Relaxed crystal structures

Sr(BrO3)2 (Cc), relaxed in r2SCAN:
{"group": "Cc", "cell": {"a": 7.592, "b": 11.772, "c": 7.433, "beta": 120.23}, "sites": [["Sr", "4a", 0, 0.1243, 0], ["Br", "4a", 0.0322, 0.4372, 0.9703], ["Br", "4a", 0.0916, 0.1855, 0.5447], ["O", "4a", 0.0294, 0.0815, 0.3708], ["O", "4a", 0.1482, 0.1141, 0.7585], ["O", "4a", 0.1671, 0.4682, 0.4276], ["O", "4a", 0.1988, 0.3335, 0.1035], ["O", "4a", 0.3177, 0.2253, 0.5865], ["O", "4a", 0.3897, 0.124, 0.24]]}

SrB2O3F2 (P63cm), relaxed in r2SCAN:
{"group": "P6_3cm", "cell": {"a": 4.456, "c": 9.157}, "sites": [["Sr", "2a", 0, 0, 0], ["B", "4b", "1/3", "2/3", 0.2506], ["F", "4b", "1/3", "2/3", 0.0827], ["O", "6c", 0.3847, 0, 0.2931]]}

SrB2O3F2 (P212121), relaxed in r2SCAN:
{"group": "P2_12_12_1", "cell": {"a": 4.377, "b": 4.207, "c": 17.215}, "sites": [["Sr", "4a", 0.7713, 0.5167, 0.9242], ["B", "4a", 0.1752, 0.5274, 0.7512], ["B", "4a", 0.3327, 0.0532, 0.8251], ["O", "4a", 0.1373, 0.8864, 0.7655], ["O", "4a", 0.2728, 0.3878, 0.8223], ["O", "4a", 0.6477, 0.9727, 0.8176], ["F", "4a", 0.237, 0.9459, 0.9005], ["F", "4a", 0.7604, 0.0155, 0.9987]]}
